Relaxed structures from a DFT study of atomic Co adsorbed on Co/Si-terminated CoSi(100) precovered with 9.4 SiCl per nm²

They can include metastable forms and reference structures, such as a clean host or a free molecule. Learned potentials proposed many of the starting structures, and made any amorphous part.

A slab (Cl11Co49Si59), relaxed in rev-vdW-DF2 with the first 48 atoms held:
119
Lattice="12.4992 0 0 -3.1248 9.3744 0 0 0 25" pbc="T T F"
Co 0 2.219 6
Co 6.25 2.219 6
Co 3.125 5.344 6
Co 9.374 5.344 6
Co 0 8.469 6
Co 6.25 8.469 6
Si 0.983 0 6.055
Si 7.232 0 6.055
Si 4.107 3.125 6.055
Si 10.357 3.125 6.055
Si 0.983 6.25 6.055
Si 7.232 6.25 6.055
Si 4.687 0.58 6.874
Si 10.937 0.58 6.874
Co 2.468 1.562 6.929
Co 8.718 1.562 6.929
Si 1.562 3.704 6.874
Si 7.812 3.704 6.874
Co -0.657 4.687 6.929
Co 5.593 4.687 6.929
Si -1.562 6.829 6.874
Si 4.687 6.829 6.874
Co 2.468 7.812 6.929
Co 8.718 7.812 6.929
Co 4.687 2.468 8.21
Co 10.937 2.468 8.21
Co 1.562 5.593 8.21
Co 7.812 5.593 8.21
Co -1.562 8.718 8.21
Co 4.687 8.718 8.21
Si 0.58 1.562 8.264
Si 6.829 1.562 8.264
Si 3.704 4.687 8.264
Si 9.954 4.687 8.264
Si 0.58 7.812 8.264
Si 6.829 7.812 8.264
Co 5.344 0 9.139
Co 11.594 0 9.139
Si 3.125 0.983 9.084
Si 9.374 0.983 9.084
Co 2.219 3.125 9.139
Co 8.469 3.125 9.139
Si 0 4.107 9.084
Si 6.25 4.107 9.084
Co -0.906 6.25 9.139
Co 5.344 6.25 9.139
Si 3.125 7.232 9.084
Si 9.374 7.232 9.084
Co 0.003 2.189 10.433
Co 6.245 2.232 10.429
Co 3.134 5.318 10.434
Co 9.376 5.343 10.421
Co 0.001 8.469 10.414
Co 6.229 8.468 10.401
Si 0.985 0 10.484
Si 7.227 0.022 10.476
Si 4.107 3.113 10.493
Si 10.358 3.123 10.499
Si 0.994 6.228 10.463
Si 7.234 6.234 10.494
Si 4.696 0.586 11.297
Si 10.942 0.583 11.284
Co 8.732 1.564 11.341
Si 1.538 3.637 11.32
Si 7.824 3.717 11.302
Co -0.669 4.671 11.344
Si -1.551 6.832 11.259
Si 4.693 6.82 11.304
Co 2.524 7.802 11.315
Co 8.741 7.818 11.35
Co 2.467 1.537 11.399
Co 5.611 4.682 11.416
Si 3.68 4.624 12.635
Co 1.535 5.515 12.592
Si 0.638 7.808 12.567
Si 6.764 7.886 12.562
Si 6.814 1.64 12.693
Co 10.977 2.426 12.663
Co 4.692 2.458 12.696
Co 7.843 5.593 12.661
Co -1.52 8.678 12.707
Co 4.681 8.77 12.668
Si 0.56 1.427 12.798
Si 9.983 4.726 12.784
Si 9.398 0.865 13.508
Co 8.511 3.122 13.524
Si -0.019 4.045 13.538
Co -0.852 6.263 13.502
Si 9.455 7.093 13.455
Si 3.185 7.202 13.498
Si 3.179 0.838 13.571
Co 5.457 6.323 13.598
Co 8.343 9.198 13.632
Co 2.259 9.311 13.563
Co 2.145 2.914 13.728
Si 6.351 4.062 13.687
Co 3.1 5.284 14.659
Si 7.408 7 14.688
Si 4.162 3.186 14.82
Si 0.976 6.285 14.806
Si 7.266 0.043 14.891
Si -1.001 8.054 14.905
Si 10.355 3.082 14.966
Si 7.971 2.181 15.416
Si 1.252 8.646 15.422
Si 11.45 1.089 15.508
Si 1.04 2.267 15.514
Si 5.095 5.336 15.545
Cl 4.652 2.134 16.545
Cl 10.66 4.454 16.533
Cl 1.698 5.357 16.612
Cl 7.965 6.428 16.592
Cl 4.71 8.324 16.586
Cl -1.887 8.143 16.766
Cl 10.959 0.509 17.448
Cl 7.906 2.645 17.421
Cl 1.567 2.266 17.517
Cl 1.537 8.578 17.481
Cl 5.252 5.208 17.595

A slab (Cl11Co49Si59), relaxed in rev-vdW-DF2 with the first 48 atoms held:
119
Lattice="12.4992 0 0 -3.1248 9.3744 0 0 0 25" pbc="T T F"
Co 0 2.219 6
Co 6.25 2.219 6
Co 3.125 5.344 6
Co 9.374 5.344 6
Co 0 8.469 6
Co 6.25 8.469 6
Si 0.983 0 6.055
Si 7.232 0 6.055
Si 4.107 3.125 6.055
Si 10.357 3.125 6.055
Si 0.983 6.25 6.055
Si 7.232 6.25 6.055
Si 4.687 0.58 6.874
Si 10.937 0.58 6.874
Co 2.468 1.562 6.929
Co 8.718 1.562 6.929
Si 1.562 3.704 6.874
Si 7.812 3.704 6.874
Co -0.657 4.687 6.929
Co 5.593 4.687 6.929
Si -1.562 6.829 6.874
Si 4.687 6.829 6.874
Co 2.468 7.812 6.929
Co 8.718 7.812 6.929
Co 4.687 2.468 8.21
Co 10.937 2.468 8.21
Co 1.562 5.593 8.21
Co 7.812 5.593 8.21
Co -1.562 8.718 8.21
Co 4.687 8.718 8.21
Si 0.58 1.562 8.264
Si 6.829 1.562 8.264
Si 3.704 4.687 8.264
Si 9.954 4.687 8.264
Si 0.58 7.812 8.264
Si 6.829 7.812 8.264
Co 5.344 0 9.139
Co 11.594 0 9.139
Si 3.125 0.983 9.084
Si 9.374 0.983 9.084
Co 2.219 3.125 9.139
Co 8.469 3.125 9.139
Si 0 4.107 9.084
Si 6.25 4.107 9.084
Co -0.906 6.25 9.139
Co 5.344 6.25 9.139
Si 3.125 7.232 9.084
Si 9.374 7.232 9.084
Co 0 2.182 10.428
Co 6.245 2.226 10.437
Co 3.141 5.334 10.432
Co 9.371 5.337 10.416
Co 0.009 8.471 10.419
Co 6.229 8.47 10.412
Si 7.224 0.019 10.49
Si 4.113 3.115 10.493
Si 10.353 3.113 10.487
Si 7.231 6.236 10.497
Si 0.995 6.251 10.468
Si -2.136 9.365 10.483
Si -1.544 6.823 11.248
Si 4.691 0.584 11.307
Si 10.947 0.573 11.28
Si 1.551 3.662 11.295
Si 7.816 3.713 11.302
Co -0.651 4.649 11.297
Si 4.696 6.829 11.309
Co 2.505 7.821 11.35
Co 2.48 1.546 11.38
Co 8.738 1.556 11.36
Co 5.606 4.682 11.42
Co 8.735 7.81 11.353
Si 3.678 4.636 12.645
Co 1.552 5.536 12.584
Si 6.789 7.894 12.588
Si 0.556 1.513 12.706
Si 6.816 1.63 12.714
Co 10.957 2.413 12.666
Co 4.694 2.451 12.71
Si 9.979 4.692 12.736
Co 7.846 5.593 12.665
Si 0.594 7.806 12.65
Co -1.515 8.695 12.671
Co 4.696 8.769 12.697
Co -0.856 6.162 13.375
Si 9.528 7.036 13.44
Si 9.434 0.854 13.537
Co 8.498 3.125 13.526
Si -0.006 4.028 13.484
Si 3.187 7.192 13.491
Si 3.144 0.869 13.565
Co 5.454 6.316 13.598
Co 2.208 9.307 13.626
Co 2.13 2.999 13.676
Si 6.339 4.061 13.678
Co 8.463 9.177 13.711
Co 3.074 5.308 14.693
Si 7.427 6.918 14.675
Si 4.158 3.2 14.822
Si 7.313 0.031 14.898
Si 10.354 3.09 14.945
Si 0.803 6.15 14.873
Si -1.968 9.108 14.88
Si 8.014 2.166 15.432
Si 1.571 8.283 15.434
Si 11.48 1.139 15.547
Si 1.29 2.036 15.545
Si 5.072 5.369 15.561
Cl 4.707 2.12 16.512
Cl 10.705 4.415 16.532
Cl 1.693 5.187 16.618
Cl 8.056 6.441 16.579
Cl -1.58 7.958 16.577
Cl 4.874 8.338 16.582
Cl 7.95 2.612 17.443
Cl 11.099 0.472 17.474
Cl 1.707 8.497 17.483
Cl 1.706 2.107 17.584
Cl 5.322 5.203 17.596

A slab (Cl11Co49Si59), relaxed in rev-vdW-DF2 with the first 48 atoms held:
119
Lattice="12.4992 0 0 -3.1248 9.3744 0 0 0 25" pbc="T T F"
Co 0 2.219 6
Co 6.25 2.219 6
Co 3.125 5.344 6
Co 9.374 5.344 6
Co 0 8.469 6
Co 6.25 8.469 6
Si 0.983 0 6.055
Si 7.232 0 6.055
Si 4.107 3.125 6.055
Si 10.357 3.125 6.055
Si 0.983 6.25 6.055
Si 7.232 6.25 6.055
Si 4.687 0.58 6.874
Si 10.937 0.58 6.874
Co 2.468 1.562 6.929
Co 8.718 1.562 6.929
Si 1.562 3.704 6.874
Si 7.812 3.704 6.874
Co -0.657 4.687 6.929
Co 5.593 4.687 6.929
Si -1.562 6.829 6.874
Si 4.687 6.829 6.874
Co 2.468 7.812 6.929
Co 8.718 7.812 6.929
Co 4.687 2.468 8.21
Co 10.937 2.468 8.21
Co 1.562 5.593 8.21
Co 7.812 5.593 8.21
Co -1.562 8.718 8.21
Co 4.687 8.718 8.21
Si 0.58 1.562 8.264
Si 6.829 1.562 8.264
Si 3.704 4.687 8.264
Si 9.954 4.687 8.264
Si 0.58 7.812 8.264
Si 6.829 7.812 8.264
Co 5.344 0 9.139
Co 11.594 0 9.139
Si 3.125 0.983 9.084
Si 9.374 0.983 9.084
Co 2.219 3.125 9.139
Co 8.469 3.125 9.139
Si 0 4.107 9.084
Si 6.25 4.107 9.084
Co -0.906 6.25 9.139
Co 5.344 6.25 9.139
Si 3.125 7.232 9.084
Si 9.374 7.232 9.084
Co 0.002 2.185 10.435
Co 6.233 2.226 10.424
Co 3.133 5.327 10.435
Co 9.371 5.344 10.428
Co 0.003 8.472 10.422
Co 6.248 8.459 10.422
Si 4.102 3.127 10.518
Si 10.364 3.128 10.477
Si 0.994 6.242 10.485
Si 7.234 6.225 10.493
Si -2.138 9.37 10.491
Si 4.097 9.373 10.472
Si 4.69 0.598 11.299
Si 10.965 0.562 11.297
Co 8.746 1.573 11.285
Si 1.554 3.682 11.306
Si 7.826 3.724 11.299
Co -0.639 4.652 11.292
Si -1.547 6.822 11.265
Si 4.688 6.807 11.297
Co 2.49 1.555 11.376
Co 5.622 4.675 11.399
Co 2.48 7.803 11.357
Co 8.73 7.788 11.361
Si 6.812 1.605 12.62
Si 6.788 7.803 12.603
Co 4.619 8.691 12.614
Si 0.558 1.528 12.732
Co 10.975 2.452 12.688
Si 3.711 4.689 12.726
Co 1.625 5.563 12.655
Co 7.833 5.585 12.721
Si 0.589 7.81 12.667
Co -1.516 8.707 12.669
Co 4.718 2.506 12.766
Si 10 4.704 12.778
Si 9.338 0.943 13.353
Co -0.847 6.175 13.392
Si 3.176 0.835 13.514
Co 8.56 3.084 13.507
Si 0.015 4.046 13.47
Si 9.523 7.059 13.472
Co 2.21 9.329 13.545
Co 2.142 3.026 13.597
Co 5.352 6.202 13.636
Si 3.164 7.093 13.577
Si 6.361 4.001 13.693
Co 8.548 9.209 13.67
Co 6.188 8.577 14.665
Si 7.375 6.687 14.789
Si 7.177 0.26 14.888
Si 4.034 3.07 14.906
Si 0.874 6.152 14.857
Si -2.039 9.196 14.916
Si 10.295 2.805 14.989
Si 7.525 2.555 15.405
Si 1.687 8.244 15.38
Si 1.595 2.003 15.462
Si 4.84 5.142 15.465
Si 10.796 0.587 15.625
Cl 10.866 4.154 16.47
Cl 4.494 1.949 16.627
Cl 1.507 5.159 16.586
Cl 8.115 6.017 16.589
Cl -1.596 7.989 16.563
Cl 4.902 8.531 16.589
Cl 7.849 2.786 17.442
Cl 1.363 2.192 17.508
Cl 4.972 5.375 17.505
Cl 1.827 8.354 17.451
Cl 11.118 0.257 17.642
